Relaxed structures from a DFT study of Be on Zn's site at the inversion domain boundary of the type IDB* on (10-10) in ZnO (P63mc)

They can include metastable forms and reference structures, such as a clean host or a free molecule. Learned potentials proposed many of the starting structures, and made any amorphous part.

A guest at one site (BeO144Zn143), relaxed in r2SCAN:
288
Lattice="9.7068 0 0 0 10.4233 0 0 0 33.7427" pbc="T T T"
O 3.238 3.195 0.907
O 6.471 3.192 0.934
O 9.704 3.195 0.907
Zn 0.001 5.174 0.9
Zn 3.235 5.174 0.9
Zn 6.471 5.173 0.912
O 3.237 8.408 0.892
O 6.471 8.407 0.899
O 9.705 8.408 0.892
Zn 3.239 10.389 0.892
Zn 6.471 10.39 0.899
Zn 9.704 10.389 0.891
O 1.618 0.588 1.821
O 4.853 0.593 1.83
O 8.09 0.593 1.83
Zn 1.618 2.567 1.841
O 1.618 5.804 1.837
O 4.849 5.795 1.846
O 8.093 5.795 1.846
Zn 1.618 7.783 1.825
Zn 4.851 7.776 1.829
Zn 8.091 7.776 1.829
Zn 4.843 2.571 1.869
Zn 8.1 2.571 1.869
O 1.618 3.207 3.703
Zn 1.618 5.183 3.708
Zn 4.843 5.171 3.719
Zn 8.099 5.171 3.719
O 1.618 8.394 3.7
O 4.845 8.399 3.7
O 8.097 8.399 3.7
Zn 1.618 10.376 3.688
Zn 4.848 10.382 3.698
Zn 8.094 10.382 3.698
O 4.823 3.188 3.755
O 8.119 3.188 3.755
O 0.005 0.598 4.608
O 3.231 0.598 4.608
O 6.471 0.582 4.619
Zn 6.471 2.555 4.635
O 6.471 5.797 4.631
Zn 0.002 7.762 4.637
Zn 3.233 7.762 4.637
Zn 6.471 7.772 4.614
Zn 0.045 2.569 4.694
Zn 3.19 2.569 4.694
O 0.005 5.781 4.672
O 3.23 5.781 4.672
Zn 0.023 0.026 6.496
Zn 3.212 0.026 6.496
O 6.471 3.196 6.51
Zn 0.048 5.101 6.543
Zn 3.187 5.101 6.543
Zn 6.471 5.183 6.51
O 6.471 8.405 6.487
O 0.008 8.47 6.486
O 3.228 8.471 6.486
Zn 6.471 10.391 6.5
O 0.219 3.11 6.621
O 3.016 3.11 6.621
O 1.617 0.828 7.317
O 4.851 0.593 7.388
O 8.091 0.593 7.388
Be 1.618 2.523 7.385
Zn 4.793 2.619 7.369
Zn 8.149 2.62 7.37
O 1.618 5.842 7.412
O 4.827 5.767 7.394
O 8.115 5.767 7.394
Zn 1.618 7.835 7.379
Zn 4.836 7.81 7.374
Zn 8.106 7.81 7.374
O 1.617 2.743 9.074
Zn 1.617 0.709 9.29
O 4.851 2.673 9.337
O 8.091 2.673 9.337
O 1.618 7.903 9.347
O 4.847 7.872 9.343
O 8.095 7.872 9.343
Zn 4.86 0.648 9.355
Zn 8.082 0.648 9.355
Zn 4.847 5.843 9.365
Zn 8.095 5.843 9.365
Zn 1.618 5.875 9.37
O 0.026 0.07 10.229
O 3.209 0.07 10.228
Zn 0.049 3.271 10.157
Zn 3.186 3.271 10.156
Zn 6.471 3.275 10.237
Zn 0 8.508 10.246
Zn 3.235 8.508 10.246
Zn 6.471 8.473 10.245
O 6.471 0.033 10.264
O 0.009 5.249 10.269
O 3.227 5.249 10.269
O 6.471 5.256 10.27
Zn 0.008 0.689 12.111
Zn 3.227 0.689 12.111
Zn 6.471 0.682 12.132
O 0.021 2.665 12.056
O 3.215 2.665 12.056
O 6.471 2.655 12.117
Zn 0.001 5.896 12.133
Zn 3.234 5.896 12.132
Zn 6.471 5.891 12.141
O 0 7.874 12.121
O 3.236 7.874 12.121
O 6.471 7.867 12.129
O 4.842 0.055 13.045
O 8.1 0.055 13.045
Zn 1.618 3.288 13.032
Zn 4.833 3.277 13.018
Zn 8.109 3.277 13.018
O 1.618 0.054 13.05
O 1.618 5.266 13.064
O 4.849 5.258 13.059
O 8.093 5.258 13.059
Zn 1.618 8.496 13.056
Zn 4.852 8.496 13.056
Zn 8.091 8.496 13.056
Zn 1.618 0.677 14.922
Zn 4.85 0.678 14.919
Zn 8.093 0.678 14.919
O 1.618 2.657 14.904
O 4.846 2.657 14.899
O 8.096 2.657 14.899
Zn 1.618 5.889 14.933
Zn 4.852 5.885 14.928
Zn 8.09 5.885 14.928
O 1.618 7.869 14.926
O 4.853 7.866 14.925
O 8.09 7.866 14.925
Zn 6.471 3.276 15.835
O 0.001 0.049 15.859
O 3.235 0.049 15.859
O 6.471 0.05 15.851
Zn 0.001 3.279 15.85
Zn 3.235 3.279 15.85
O 0 5.259 15.866
O 3.236 5.259 15.866
O 6.471 5.256 15.86
Zn 0 8.492 15.863
Zn 3.236 8.492 15.863
Zn 6.471 8.492 15.86
Zn 0 0.672 17.731
Zn 3.236 0.672 17.731
Zn 6.472 0.672 17.725
O 0.001 2.652 17.721
O 3.236 2.652 17.721
O 6.472 2.652 17.711
Zn 0 5.882 17.736
Zn 3.236 5.882 17.736
Zn 6.472 5.881 17.731
O 0 7.863 17.732
O 3.236 7.863 17.732
O 6.472 7.862 17.729
O 1.618 0.045 18.668
O 4.855 0.045 18.665
O 8.088 0.045 18.665
Zn 1.618 3.276 18.662
Zn 4.856 3.275 18.658
Zn 8.087 3.275 18.658
O 1.618 5.255 18.672
O 4.855 5.255 18.67
O 8.088 5.255 18.67
Zn 1.618 8.488 18.668
Zn 4.855 8.488 18.667
Zn 8.088 8.488 18.667
Zn 1.618 0.667 20.541
Zn 4.854 0.667 20.539
Zn 8.089 0.667 20.539
O 1.618 2.647 20.533
O 4.854 2.648 20.53
O 8.089 2.648 20.53
Zn 1.618 5.878 20.544
Zn 4.854 5.877 20.542
Zn 8.089 5.877 20.542
O 1.618 7.859 20.538
O 4.854 7.859 20.537
O 8.089 7.859 20.537
O 0 0.041 21.475
O 3.237 0.041 21.475
O 6.472 0.041 21.475
Zn -0.001 3.275 21.465
Zn 3.237 3.275 21.465
Zn 6.472 3.275 21.465
O 0 5.252 21.478
O 3.237 5.252 21.478
O 6.472 5.252 21.478
Zn 0 8.488 21.469
Zn 3.236 8.488 21.469
Zn 6.472 8.487 21.468
O 0 2.638 23.338
O 3.236 2.638 23.339
O 6.472 2.638 23.338
O 0 7.849 23.34
O 3.236 7.849 23.34
O 6.472 7.849 23.34
Zn 0 0.656 23.357
Zn 3.236 0.656 23.357
Zn 6.472 0.656 23.357
Zn 0 5.866 23.359
Zn 3.236 5.866 23.359
Zn 6.472 5.866 23.359
O 1.618 0.053 24.273
O 4.854 0.053 24.272
O 8.089 0.053 24.272
Zn 1.618 3.234 24.258
Zn 4.854 3.234 24.258
Zn 8.089 3.234 24.258
O 1.618 5.264 24.275
O 4.854 5.264 24.275
O 8.089 5.264 24.275
Zn 1.618 8.446 24.257
Zn 4.854 8.446 24.257
Zn 8.089 8.446 24.257
Zn 1.618 0.01 26.243
Zn 4.854 0.01 26.243
Zn 8.089 0.01 26.243
O 1.618 3.19 26.23
O 4.854 3.19 26.229
O 8.089 3.19 26.229
Zn 1.618 5.22 26.246
Zn 4.854 5.22 26.245
Zn 8.089 5.22 26.245
O 1.618 8.402 26.228
O 4.854 8.402 26.227
O 8.089 8.402 26.227
Zn 0 2.589 27.147
Zn 3.236 2.589 27.147
Zn 6.471 2.589 27.147
Zn 0 7.8 27.143
Zn 3.236 7.8 27.143
Zn 6.471 7.8 27.143
O 0 0.606 27.16
O 3.236 0.606 27.16
O 6.471 0.606 27.16
O 0 5.817 27.163
O 3.236 5.817 27.163
O 6.471 5.817 27.163
O 3.237 3.202 29.03
O 6.471 3.203 29.028
O 9.705 3.202 29.03
Zn -0.001 5.179 29.036
Zn 3.237 5.179 29.036
Zn 6.471 5.179 29.035
O -0.001 8.415 29.024
O 3.236 8.415 29.024
O 6.471 8.415 29.023
Zn -0.001 10.392 29.033
Zn 3.237 10.392 29.033
Zn 6.471 10.392 29.032
O 1.618 0.597 29.962
O 4.854 0.598 29.964
O 8.088 0.598 29.964
Zn 1.618 2.578 29.964
Zn 4.855 2.578 29.969
Zn 8.087 2.578 29.969
O 1.618 5.808 29.966
O 4.854 5.808 29.969
O 8.088 5.808 29.969
Zn 1.618 7.789 29.957
Zn 4.854 7.789 29.959
Zn 8.088 7.789 29.959
O 1.618 3.199 31.839
O 4.858 3.199 31.843
O 8.084 3.199 31.843
Zn 1.618 5.179 31.836
Zn 4.856 5.179 31.84
Zn 8.087 5.179 31.84
O 1.618 8.411 31.829
O 4.855 8.411 31.832
O 8.087 8.411 31.832
Zn 1.618 10.392 31.832
Zn 4.856 10.392 31.834
Zn 8.086 10.392 31.834
O -0.001 0.594 32.766
O 3.236 0.594 32.766
O 6.471 0.596 32.773
Zn 3.237 2.574 32.777
Zn 6.471 2.576 32.797
Zn 9.705 2.574 32.777
O 0 5.804 32.774
O 3.236 5.804 32.774
O 6.471 5.802 32.784
Zn 0 7.784 32.765
Zn 3.236 7.784 32.765
Zn 6.471 7.783 32.771

A guest at one site (BeO144Zn143), relaxed in r2SCAN:
288
Lattice="9.7068 0 0 0 10.4233 0 0 0 33.7427" pbc="T T T"
O 0 3.215 0.892
O 3.229 3.214 0.901
O 6.478 3.214 0.901
Zn 0 5.196 0.893
Zn 3.233 5.196 0.897
Zn 6.475 5.196 0.897
O 0 8.426 0.898
O 3.229 8.432 0.901
O 6.478 8.432 0.901
Zn 0 10.404 0.917
Zn 3.218 10.411 0.931
Zn 6.489 10.411 0.931
O 4.854 0.61 1.84
Zn 1.611 2.589 1.836
Zn 4.854 2.587 1.824
Zn 8.096 2.589 1.836
O 1.616 5.821 1.832
O 4.854 5.828 1.82
O 8.092 5.821 1.832
Zn 1.614 7.802 1.843
Zn 4.854 7.808 1.827
Zn 8.093 7.802 1.843
O 1.599 0.608 1.89
O 8.108 0.608 1.89
O 1.589 3.211 3.709
O 4.854 3.23 3.689
O 8.118 3.211 3.709
Zn 1.598 5.2 3.705
Zn 4.854 5.21 3.692
Zn 8.109 5.2 3.705
O 1.617 8.441 3.706
O 4.854 8.431 3.699
O 8.09 8.441 3.706
Zn 4.854 10.411 3.715
Zn 1.581 10.417 3.776
Zn 8.126 10.417 3.776
O 3.233 0.631 4.629
O 6.474 0.631 4.629
Zn 3.234 2.602 4.606
Zn 6.473 2.602 4.606
O 3.23 5.821 4.619
O 6.478 5.821 4.618
O 0 5.889 4.627
Zn 3.234 7.798 4.623
Zn 6.473 7.798 4.623
Zn 0 2.518 4.652
Zn 0 7.866 4.668
O 0 0.534 4.874
Zn 3.177 0.01 6.502
Zn 6.529 0.01 6.502
O 3.213 3.218 6.488
O 6.493 3.218 6.488
O 0 3.27 6.472
Zn 0 5.229 6.489
Zn 3.215 5.209 6.501
Zn 6.491 5.209 6.501
O 3.234 8.455 6.488
O 6.473 8.455 6.488
O 0 8.704 6.483
Be 0 10.399 6.492
O 1.404 0.511 7.272
O 8.302 0.512 7.272
Zn 1.582 2.555 7.336
Zn 8.124 2.555 7.336
O 4.853 0.593 7.367
Zn 4.853 2.63 7.369
O 4.853 5.8 7.387
O 1.606 5.892 7.37
O 8.101 5.892 7.37
Zn 4.853 7.837 7.382
Zn 1.574 7.928 7.375
Zn 8.132 7.928 7.375
Zn 1.578 0.571 9.268
Zn 4.853 0.632 9.341
Zn 8.128 0.571 9.267
O 1.614 2.6 9.301
O 8.092 2.6 9.301
O 4.853 2.659 9.336
Zn 1.613 5.867 9.337
Zn 8.093 5.867 9.337
O 1.609 7.891 9.345
O 8.097 7.891 9.345
Zn 4.853 5.825 9.356
O 4.853 7.854 9.352
O 3.212 0.03 10.212
O 6.493 0.03 10.212
Zn 0 3.234 10.212
Zn 3.214 3.243 10.223
Zn 6.492 3.243 10.223
O 0 5.222 10.241
O 3.22 5.228 10.248
O 6.486 5.228 10.248
Zn 3.237 8.471 10.25
Zn 6.469 8.471 10.25
O -0.001 0.016 10.265
Zn 0 8.466 10.282
Zn -0.001 0.667 12.124
Zn 3.224 0.657 12.096
Zn 6.482 0.657 12.096
O -0.001 2.642 12.105
O 3.23 2.632 12.106
O 6.475 2.632 12.106
Zn 0 5.851 12.12
Zn 3.232 5.867 12.122
Zn 6.473 5.867 12.122
O -0.001 7.829 12.143
O 3.233 7.845 12.124
O 6.472 7.845 12.124
O 1.619 0.027 13.05
O 4.853 0.032 13.024
O 8.087 0.027 13.05
Zn 1.617 3.257 13.047
Zn 4.853 3.254 13.035
Zn 8.088 3.257 13.047
O 4.853 5.237 13.048
O 1.618 5.237 13.057
O 8.087 5.237 13.057
Zn 1.618 8.47 13.063
Zn 4.853 8.473 13.053
Zn 8.088 8.47 13.063
Zn 1.619 0.654 14.921
Zn 4.853 0.654 14.902
Zn 8.087 0.654 14.921
O 1.617 2.634 14.919
O 4.853 2.634 14.91
O 8.089 2.634 14.919
Zn 1.617 5.866 14.927
Zn 4.853 5.865 14.919
Zn 8.089 5.866 14.927
O 1.618 7.845 14.932
O 4.853 7.846 14.922
O 8.087 7.845 14.932
O 0 0.03 15.859
O 3.24 0.03 15.854
O 6.466 0.03 15.854
Zn 0 3.26 15.858
Zn 3.238 3.259 15.854
Zn 6.468 3.259 15.854
O 0 5.24 15.863
O 3.237 5.24 15.86
O 6.469 5.24 15.86
Zn 0 8.473 15.865
Zn 3.238 8.473 15.863
Zn 6.468 8.473 15.863
Zn 0 0.656 17.73
Zn 3.237 0.656 17.726
Zn 6.469 0.656 17.726
O 0 2.636 17.729
O 3.236 2.636 17.725
O 6.47 2.636 17.725
Zn 0 5.867 17.734
Zn 3.236 5.867 17.731
Zn 6.47 5.867 17.731
O 0 7.847 17.735
O 3.236 7.847 17.733
O 6.47 7.847 17.733
O 1.619 0.032 18.667
O 4.853 0.031 18.668
O 8.087 0.032 18.667
Zn 1.619 3.262 18.664
Zn 4.853 3.262 18.665
Zn 8.088 3.262 18.664
O 1.618 5.242 18.67
O 4.853 5.242 18.67
O 8.088 5.242 18.67
Zn 1.618 8.475 18.669
Zn 4.853 8.475 18.67
Zn 8.088 8.475 18.669
Zn 1.618 0.657 20.54
Zn 4.853 0.657 20.541
Zn 8.088 0.657 20.54
O 1.618 2.637 20.536
O 4.853 2.637 20.536
O 8.089 2.637 20.536
Zn 1.618 5.868 20.542
Zn 4.853 5.868 20.542
Zn 8.089 5.868 20.542
O 1.618 7.849 20.54
O 4.853 7.849 20.54
O 8.089 7.849 20.54
O 0 0.033 21.477
O 3.236 0.033 21.478
O 6.471 0.033 21.478
Zn 0 3.267 21.468
Zn 3.236 3.267 21.468
Zn 6.471 3.267 21.468
O 0 5.244 21.477
O 3.236 5.244 21.478
O 6.471 5.244 21.478
Zn 0 8.48 21.47
Zn 3.236 8.48 21.471
Zn 6.471 8.48 21.471
O 0 2.633 23.341
O 3.236 2.633 23.341
O 6.471 2.633 23.341
O 0 7.845 23.344
O 3.236 7.845 23.344
O 6.471 7.845 23.344
Zn 0 0.65 23.359
Zn 3.236 0.65 23.359
Zn 6.471 0.65 23.359
Zn 0 5.862 23.358
Zn 3.236 5.862 23.358
Zn 6.471 5.862 23.358
O 1.618 0.051 24.277
O 4.854 0.051 24.277
O 8.089 0.051 24.277
Zn 1.618 3.231 24.259
Zn 4.854 3.231 24.259
Zn 8.089 3.231 24.259
O 1.618 5.261 24.274
O 4.854 5.261 24.274
O 8.089 5.261 24.274
Zn 1.618 8.444 24.261
Zn 4.854 8.443 24.261
Zn 8.089 8.443 24.261
Zn 1.619 0.01 26.248
Zn 4.854 0.01 26.248
Zn 8.089 0.01 26.248
O 1.619 3.19 26.229
O 4.854 3.191 26.229
O 8.089 3.19 26.229
Zn 1.619 5.221 26.244
Zn 4.854 5.221 26.244
Zn 8.089 5.221 26.244
O 1.619 8.403 26.231
O 4.854 8.403 26.231
O 8.089 8.403 26.231
Zn 0.001 2.59 27.145
Zn 3.237 2.59 27.146
Zn 6.471 2.59 27.146
Zn 0.001 7.802 27.147
Zn 3.237 7.802 27.149
Zn 6.471 7.802 27.149
O 0 0.607 27.165
O 3.237 0.607 27.168
O 6.471 0.607 27.168
O 0 5.82 27.16
O 3.236 5.82 27.161
O 6.471 5.82 27.161
O 0.001 3.208 29.025
O 3.238 3.208 29.027
O 6.47 3.208 29.027
Zn 0.001 5.185 29.033
Zn 3.238 5.186 29.034
Zn 6.471 5.186 29.034
O 0.001 8.421 29.026
O 3.237 8.421 29.028
O 6.471 8.421 29.028
Zn 0.001 10.397 29.039
Zn 3.238 10.398 29.043
Zn 6.47 10.398 29.043
O 1.618 0.604 29.973
O 4.854 0.603 29.983
O 8.09 0.604 29.973
Zn 1.619 2.585 29.96
Zn 4.854 2.584 29.966
Zn 8.089 2.585 29.96
O 1.619 5.816 29.962
O 4.854 5.817 29.966
O 8.089 5.816 29.962
Zn 1.619 7.797 29.962
Zn 4.854 7.799 29.968
Zn 8.09 7.797 29.962
O 1.619 3.211 31.832
O 4.854 3.211 31.839
O 8.089 3.211 31.832
Zn 1.619 5.192 31.833
Zn 4.854 5.192 31.838
Zn 8.089 5.192 31.833
O 1.618 8.424 31.833
O 4.854 8.426 31.839
O 8.09 8.424 31.833
Zn 1.618 10.403 31.846
Zn 8.09 10.403 31.846
Zn 4.854 10.406 31.86
O 0.001 0.605 32.788
O 3.23 0.606 32.795
O 6.478 0.606 32.795
Zn 0.001 2.586 32.767
Zn 3.234 2.586 32.773
Zn 6.474 2.586 32.773
O 0.001 5.82 32.766
O 3.235 5.821 32.77
O 6.473 5.821 32.77
Zn 0.001 7.8 32.772
Zn 3.234 7.802 32.775
Zn 6.474 7.802 32.775

A guest at one site (BeO144Zn143), relaxed in r2SCAN:
288
Lattice="9.7068 0 0 0 10.4233 0 0 0 33.7427" pbc="T T T"
O 0 3.217 0.9
Zn 0 5.194 0.897
Zn 3.227 5.18 0.909
Zn 6.481 5.18 0.909
O 0 8.404 0.895
O 3.229 8.409 0.898
O 6.479 8.41 0.898
Zn 0 10.384 0.888
Zn 3.227 10.391 0.903
Zn 6.481 10.391 0.903
O 3.206 3.197 0.95
O 6.501 3.197 0.95
O 1.609 0.605 1.822
O 4.854 0.592 1.82
O 8.099 0.605 1.822
Zn 4.854 2.567 1.838
O 4.854 5.805 1.824
Zn 1.615 7.785 1.843
Zn 4.854 7.785 1.818
Zn 8.093 7.785 1.843
Zn 1.574 2.579 1.892
Zn 8.133 2.579 1.892
O 1.614 5.799 1.858
O 8.094 5.799 1.857
Zn 1.576 0.043 3.71
Zn 8.132 0.042 3.71
O 4.854 3.196 3.711
Zn 1.58 5.11 3.712
Zn 8.128 5.11 3.712
Zn 4.854 5.18 3.694
O 4.854 8.408 3.689
O 1.606 8.48 3.691
O 8.102 8.48 3.691
Zn 4.854 10.392 3.691
O 1.407 3.119 3.812
O 8.301 3.119 3.812
O 3.234 0.61 4.605
O 6.474 0.61 4.605
O 0 0.869 4.602
Be 0 2.562 4.603
Zn 3.18 2.583 4.596
Zn 6.528 2.583 4.596
O 0.001 5.845 4.611
O 3.212 5.794 4.594
O 6.496 5.794 4.594
Zn 0.001 7.796 4.598
Zn 3.217 7.779 4.588
Zn 6.491 7.779 4.588
O 0 3.127 6.21
Zn 0 0.045 6.422
Zn 0 5.121 6.441
O 0 8.484 6.448
O 3.233 3.224 6.46
O 6.475 3.224 6.46
Zn 3.231 5.201 6.486
Zn 6.477 5.201 6.486
O 3.229 8.413 6.461
O 6.478 8.413 6.461
Zn 3.238 10.395 6.475
Zn 6.47 10.395 6.475
Zn 1.578 2.607 7.289
Zn 8.13 2.607 7.29
O 1.618 0.589 7.368
O 4.854 0.58 7.383
O 8.09 0.589 7.368
Zn 4.854 2.611 7.355
O 1.589 5.784 7.373
O 4.854 5.803 7.385
O 8.118 5.784 7.373
Zn 1.597 7.826 7.359
Zn 4.854 7.832 7.371
Zn 8.111 7.826 7.359
Zn 1.614 0.65 9.332
Zn 8.093 0.65 9.332
O 1.601 2.682 9.272
O 4.853 2.66 9.326
O 8.105 2.682 9.272
Zn 1.611 5.841 9.343
Zn 8.095 5.841 9.343
O 1.614 7.869 9.327
O 4.853 7.877 9.339
O 8.093 7.869 9.327
Zn 4.853 0.633 9.351
Zn 4.853 5.847 9.356
Zn 0 3.267 10.231
Zn 3.221 3.262 10.214
Zn 6.485 3.262 10.214
Zn 0 8.484 10.241
Zn 3.229 8.48 10.241
Zn 6.478 8.48 10.241
O 0 0.044 10.253
O 3.226 0.04 10.254
O 6.481 0.04 10.254
O 0 5.246 10.268
O 3.231 5.245 10.257
O 6.476 5.245 10.257
Zn -0.001 0.671 12.128
Zn 3.232 0.675 12.127
Zn 6.473 0.675 12.127
O -0.001 2.649 12.109
O 3.229 2.652 12.101
O 6.477 2.652 12.101
Zn -0.001 5.889 12.135
Zn 3.233 5.883 12.128
Zn 6.473 5.883 12.128
O -0.001 7.865 12.122
O 3.233 7.861 12.121
O 6.472 7.861 12.121
Zn 1.617 3.274 13.049
Zn 4.853 3.272 13.035
Zn 8.089 3.275 13.049
O 1.617 0.044 13.06
O 4.853 0.044 13.054
O 8.089 0.044 13.06
O 1.617 5.255 13.063
O 4.853 5.253 13.056
O 8.089 5.255 13.063
Zn 1.618 8.486 13.058
Zn 4.853 8.486 13.052
Zn 8.088 8.486 13.058
Zn 1.617 0.67 14.931
Zn 4.852 0.67 14.926
Zn 8.088 0.67 14.931
O 1.617 2.649 14.921
O 4.852 2.65 14.912
O 8.088 2.649 14.921
Zn 1.617 5.88 14.933
Zn 4.852 5.879 14.927
Zn 8.088 5.88 14.933
O 1.617 7.86 14.929
O 4.852 7.86 14.925
O 8.088 7.86 14.929
O 3.236 0.043 15.865
O 6.469 0.043 15.865
O 9.706 0.043 15.867
Zn 3.237 3.273 15.858
Zn 6.468 3.273 15.858
Zn 9.706 3.274 15.862
O 3.236 5.253 15.867
O 6.469 5.253 15.867
O 9.706 5.254 15.868
Zn 3.236 8.486 15.864
Zn 6.469 8.485 15.864
Zn 9.706 8.486 15.866
Zn 3.235 0.667 17.736
Zn 6.469 0.667 17.736
Zn 9.705 0.667 17.738
O 3.235 2.648 17.73
O 6.469 2.648 17.73
O 9.705 2.647 17.733
Zn 3.235 5.878 17.737
Zn 6.469 5.878 17.737
Zn 9.705 5.878 17.739
O 3.234 7.859 17.734
O 6.469 7.859 17.734
O 9.705 7.859 17.736
O 1.617 0.041 18.674
O 4.852 0.041 18.674
O 8.087 0.041 18.674
Zn 1.617 3.272 18.67
Zn 4.852 3.273 18.67
Zn 8.087 3.272 18.67
O 1.617 5.252 18.675
O 4.852 5.252 18.676
O 8.087 5.252 18.675
Zn 1.617 8.484 18.672
Zn 4.852 8.484 18.672
Zn 8.087 8.484 18.672
Zn 1.616 0.665 20.547
Zn 4.852 0.665 20.547
Zn 8.087 0.665 20.547
O 1.616 2.645 20.541
O 4.852 2.645 20.541
O 8.087 2.645 20.541
Zn 1.616 5.876 20.548
Zn 4.852 5.876 20.548
Zn 8.088 5.876 20.548
O 1.616 7.856 20.543
O 4.852 7.857 20.542
O 8.088 7.856 20.543
O 3.234 0.039 21.482
O 6.47 0.039 21.482
O 9.705 0.04 21.483
Zn 3.234 3.274 21.474
Zn 6.47 3.274 21.474
Zn 9.705 3.274 21.475
O 3.234 5.251 21.484
O 6.47 5.251 21.484
O 9.705 5.251 21.484
Zn 3.234 8.486 21.474
Zn 6.47 8.486 21.474
Zn 9.705 8.486 21.474
O 3.234 2.638 23.347
O 6.47 2.638 23.347
O 9.705 2.638 23.348
O 3.234 7.848 23.346
O 6.47 7.848 23.346
O 9.705 7.848 23.346
Zn 3.234 0.655 23.363
Zn 6.47 0.655 23.363
Zn 9.705 0.655 23.364
Zn 3.234 5.866 23.365
Zn 6.47 5.866 23.365
Zn 9.705 5.865 23.365
O 1.617 0.053 24.279
O 4.852 0.053 24.279
O 8.087 0.053 24.279
Zn 1.617 3.233 24.267
Zn 4.852 3.233 24.266
Zn 8.087 3.233 24.267
O 1.617 5.264 24.282
O 4.852 5.264 24.281
O 8.087 5.264 24.282
Zn 1.617 8.446 24.263
Zn 4.852 8.446 24.262
Zn 8.087 8.446 24.263
Zn 1.618 0.011 26.25
Zn 4.853 0.011 26.249
Zn 8.087 0.011 26.25
O 1.619 3.191 26.239
O 4.853 3.191 26.237
O 8.086 3.191 26.239
O 1.618 8.403 26.233
O 4.853 8.403 26.232
O 8.087 8.403 26.233
Zn 1.618 5.221 26.252
Zn 4.853 5.221 26.251
Zn 8.087 5.221 26.252
Zn -0.001 7.801 27.147
Zn 3.236 7.801 27.149
Zn 6.47 7.801 27.149
O -0.001 0.608 27.165
O 3.236 0.608 27.167
O 6.469 0.608 27.167
Zn -0.001 2.59 27.154
Zn 3.237 2.59 27.158
Zn 6.468 2.59 27.158
O -0.001 5.819 27.167
O 3.236 5.818 27.17
O 6.469 5.818 27.17
O 0 3.204 29.036
O 3.24 3.204 29.041
O 6.466 3.204 29.041
Zn 0 5.181 29.039
Zn 3.237 5.181 29.042
Zn 6.468 5.181 29.042
O 0 8.417 29.027
O 3.237 8.417 29.029
O 6.469 8.417 29.029
Zn -0.001 10.394 29.037
Zn 3.238 10.394 29.04
Zn 6.468 10.394 29.04
O 1.618 0.6 29.966
O 4.853 0.601 29.975
O 8.088 0.6 29.966
Zn 1.619 2.58 29.972
Zn 4.853 2.582 29.992
Zn 8.087 2.58 29.972
O 1.618 5.811 29.969
O 4.853 5.809 29.979
O 8.088 5.811 29.969
Zn 1.618 7.791 29.96
Zn 4.853 7.791 29.968
Zn 8.088 7.791 29.96
O 1.621 3.202 31.846
O 8.086 3.202 31.846
Zn 1.617 5.181 31.838
Zn 4.853 5.179 31.849
Zn 8.089 5.181 31.838
O 1.619 8.416 31.832
O 4.853 8.415 31.84
O 8.088 8.416 31.832
Zn 1.621 10.396 31.835
Zn 4.853 10.397 31.847
Zn 8.086 10.396 31.835
O 4.853 3.198 31.873
O 0 0.597 32.766
O 3.233 0.6 32.777
O 6.473 0.6 32.777
Zn 0 2.576 32.781
Zn 3.225 2.579 32.808
Zn 6.482 2.579 32.808
O 0 5.812 32.771
O 3.232 5.804 32.781
O 6.475 5.804 32.781
Zn 0 7.791 32.765
Zn 3.233 7.786 32.771
Zn 6.474 7.786 32.771
